Relaxed structures: GaAs0.875Sb0.125/In0.5Ga0.5P0.75Sb0.25 on GaAs(001)

Each layer is strained to the substrate's lattice, and an alloy is one quasirandom cell.

Bulk In0.5Ga0.5P0.75Sb0.25, strained in its (001) plane (8 Ga, 8 In, 12 P and 4 Sb atoms), relaxed in r2SCAN+rVV10:
32
Lattice="7.9917 0 0 0 7.9917 0 0 0 11.9717" pbc="T T T"
In 3.917 7.94 0.704
In 0.148 0.076 0.832
Ga 3.977 4.017 0.855
In 7.978 3.968 0.981
P 2.122 4.09 2.308
P 5.852 3.988 2.396
P 2.064 7.875 2.407
Sb 5.989 0.022 2.486
In 2.035 2.013 3.744
Ga 2.045 5.949 3.756
Ga 5.932 2.166 3.917
Ga 5.955 5.838 3.888
P 0.051 5.867 5.091
P 7.931 2.122 5.189
P 3.949 5.969 5.216
P 4.03 2.021 5.285
Ga 3.929 0.005 6.547
Ga 0.117 4.025 6.566
Ga 3.897 3.992 6.567
In 0.051 7.96 6.569
P 2.018 3.964 7.938
P 2.115 0.047 8.036
Sb 5.989 4.028 8.091
Sb 5.864 7.941 8.245
In 2.135 5.954 9.465
In 2.058 2.062 9.624
Ga 5.761 5.922 9.801
In 6.005 2.048 9.989
Sb 7.943 5.972 11.106
P 0.14 2.063 11.299
P 3.959 5.835 11.261
P 3.918 2.128 11.389

A superlattice of the two layers (21 As, 36 Ga, 12 In, 19 P and 8 Sb atoms), relaxed in r2SCAN:
96
Lattice="7.9917 0 0 0 7.9917 0 0 0 35.2397" pbc="T T T"
Ga 0.102 4.015 0.642
Ga 7.979 7.976 0.646
Ga 3.902 4.033 0.681
Ga 4.017 7.966 0.698
As 1.992 7.985 2.095
As 6.008 7.968 2.136
As 1.994 4.008 2.168
Sb 6.006 4.032 2.155
Ga 2.006 1.983 3.549
Ga 5.992 1.916 3.618
Ga 1.992 6.015 3.578
Ga 6.004 6.091 3.683
As 0.018 1.98 4.987
As 3.985 1.979 5.024
As 3.976 6.017 5.045
As 0.025 6.019 5.055
Ga 0.019 0.034 6.447
Ga 0.006 3.97 6.42
Ga 3.985 0.006 6.476
Ga 3.996 3.993 6.453
As 1.984 0.023 7.87
As 6.015 0.02 7.866
As 1.981 3.976 7.875
As 6.017 3.974 7.87
Ga 1.919 6.013 9.245
Ga 1.994 1.979 9.323
Ga 6.002 1.99 9.34
Ga 6.091 5.998 9.258
As 0.016 1.966 10.766
As 3.983 1.961 10.756
As 0.02 6.026 10.767
Sb 3.994 6.013 10.768
Ga 0.07 3.99 12.128
Ga 3.912 3.888 12.211
Ga 0.007 0.008 12.278
Ga 3.993 0.088 12.33
As 1.974 3.971 13.647
As 5.992 0.038 13.748
Sb 6.007 3.963 13.692
As 2.001 0.022 13.754
Ga 2.017 5.942 15.108
Ga 1.989 2.049 15.161
Ga 5.969 6.062 15.186
Ga 5.998 1.934 15.287
As 0.013 5.966 16.505
As 0.036 2.016 16.616
As 3.979 5.888 16.6
As 3.957 2.1 16.655
In 0.127 7.943 18.144
In 3.888 7.967 18.134
Ga 4.004 4.019 18.215
In 7.943 4.036 18.251
P 2.093 4.094 19.613
P 5.866 4.007 19.754
P 2.007 7.87 19.779
Sb 6.001 0.002 19.854
In 1.996 2.031 21.088
Ga 2.038 5.933 21.111
Ga 5.949 2.165 21.265
Ga 5.947 5.837 21.273
P 0.051 5.858 22.467
P 4.018 2.021 22.615
P 7.923 2.126 22.572
P 3.935 5.961 22.584
Ga 3.921 0.009 23.908
Ga 3.891 3.981 23.927
In 0.054 7.955 23.945
Ga 0.114 4.025 23.952
P 2.022 3.961 25.315
P 2.117 0.046 25.416
Sb 5.979 4.024 25.464
Sb 5.856 7.94 25.618
In 2.136 5.95 26.851
In 2.062 2.063 27.008
Ga 5.757 5.917 27.181
In 6.002 2.05 27.37
Sb 7.94 5.969 28.494
P 0.14 2.067 28.679
P 3.959 5.827 28.655
P 3.919 2.14 28.782
In 3.919 7.943 30.051
In 0.142 0.083 30.186
In 0.004 3.964 30.348
Ga 3.979 4.017 30.251
P 2.117 4.091 31.723
P 2.066 7.88 31.75
Sb 5.982 0.029 31.838
P 5.879 3.982 31.784
In 2.047 1.984 33.137
Ga 2.034 5.99 33.144
Ga 5.943 2.152 33.304
Ga 5.977 5.856 33.25
P 0.041 5.965 34.515
P 7.942 2.026 34.593
P 3.971 5.984 34.561
P 4.043 2.018 34.688
